Relaxed structures: In0.375Ga0.625As/In0.5625Al0.4375P on In0.125Ga0.875As(001)

Each layer is strained to the substrate's lattice, and an alloy is one quasirandom cell.

Bulk In0.5625Al0.4375P, strained in its (001) plane (7 Al, 9 In and 16 P atoms), relaxed in r2SCAN+rVV10:
32
Lattice="8.0681 0 0 0 8.0681 0 0 0 11.3573" pbc="T T T"
Al 4.069 4.066 0.757
In 8.033 4.067 0.766
In 4.07 8.031 0.766
In 8.03 8.027 0.771
P 2.117 4.149 2.107
P 5.95 4.035 2.221
P 2.017 7.961 2.25
P 6.048 0 2.363
In 2.033 2.069 3.577
Al 6.035 2.066 3.583
Al 2.033 6.002 3.568
Al 6.034 6.004 3.575
P 4.034 5.948 4.88
P 8.067 5.935 4.854
P 4.146 2.116 4.994
P 7.957 2.124 4.967
Al 4.065 4.068 6.333
Al 8.036 4.066 6.327
In 4.069 8.032 6.333
In 8.028 8.031 6.33
P 2.018 4.038 7.577
P 6.05 4.151 7.692
P 2.024 0.004 7.78
P 6.038 7.964 7.896
In 2.04 2.078 9.2
In 6.032 2.076 9.202
In 2.039 5.996 9.2
Al 6.035 6.002 9.201
P 4.148 5.936 10.649
P 7.961 6.036 10.559
P 0.003 2.021 10.676
P 4.036 2.124 10.765

A superlattice of the two layers (11 Al, 24 As, 15 Ga, 22 In and 24 P atoms), relaxed in r2SCAN:
96
Lattice="8.0681 0 0 0 8.0681 0 0 0 34.8105" pbc="T T T"
Ga 4.049 4.085 0.678
Ga 8.054 4.092 0.666
Ga 4.049 8.013 0.703
In 8.054 8.019 0.684
As 2.017 4.121 2.061
As 6.051 4.142 2.093
As 2.12 7.974 2.178
As 5.948 7.958 2.211
In 2.057 2.053 3.637
In 6.012 2.055 3.641
Ga 2.054 6.006 3.624
Ga 6.018 6.008 3.66
As 0.01 6.043 5
As 4.027 5.946 5.122
As 0.002 2.006 5.182
As 4.033 2.121 5.304
In 0.004 4.074 6.712
Ga 4.032 4.076 6.722
In 0.004 8.011 6.719
In 4.032 8.024 6.722
As 2.118 4.055 8.238
As 5.952 4.056 8.235
As 2.018 8.061 8.356
As 6.052 8.059 8.352
Ga 2.051 2.058 9.69
Ga 6.019 2.058 9.689
Ga 2.051 6.022 9.691
Ga 6.019 6.022 9.69
As 0.002 5.955 11.022
As 0.002 2.127 11.058
As 4.034 6.047 11.126
As 4.034 2.019 11.163
Ga 0.003 4.068 12.545
Ga 4.033 4.06 12.552
Ga 4.033 8.038 12.555
In 0.003 8.052 12.554
As 6.05 4.107 13.947
As 2.02 4.112 13.959
As 5.945 7.989 14.048
As 2.125 7.982 14.06
In 2.064 2.042 15.541
In 6.006 2.044 15.537
Ga 2.059 6.016 15.505
Ga 6.014 6.017 15.476
As 8.054 6.059 16.834
As 4.055 5.936 16.97
As 0 1.99 17.077
As 4.036 2.116 17.215
In 8.045 4.099 18.546
Al 4.052 4.094 18.6
In 4.054 7.994 18.603
In 8.044 7.986 18.605
P 2.102 4.163 19.943
P 5.964 4.063 20.025
P 2.014 7.951 20.105
P 6.049 8.049 20.186
In 2.028 2.073 21.407
Al 6.038 2.07 21.387
Al 2.028 6.001 21.421
Al 6.037 6.004 21.418
P 4.036 5.945 22.722
P 8.063 5.934 22.702
P 4.152 2.119 22.813
P 7.949 2.126 22.793
Al 4.066 4.063 24.168
Al 8.033 4.062 24.164
In 4.07 8.036 24.167
In 8.025 8.035 24.168
P 2.017 4.035 25.413
P 6.049 4.149 25.531
P 2.023 0.006 25.62
P 6.037 7.965 25.739
In 2.036 2.082 27.044
In 6.034 2.079 27.043
In 2.035 5.993 27.043
Al 6.037 5.999 27.042
P 7.956 6.022 28.413
P 0 2.033 28.528
P 4.15 5.931 28.489
P 4.037 2.128 28.603
Al 4.069 4.062 29.961
In 8.026 4.063 30.007
In 4.073 8.033 29.952
In 8.025 8.029 29.965
P 2.135 4.146 31.327
P 2.018 7.962 31.427
P 5.923 4.027 31.46
P 6.045 0.01 31.559
Al 6.011 2.048 32.824
In 2.055 2.051 32.778
Al 2.054 6.021 32.761
Al 6.016 6.024 32.778
P 0.003 5.947 34.001
P 4.033 6.056 34.12
P 7.978 2.125 34.152
P 4.123 2.009 34.271
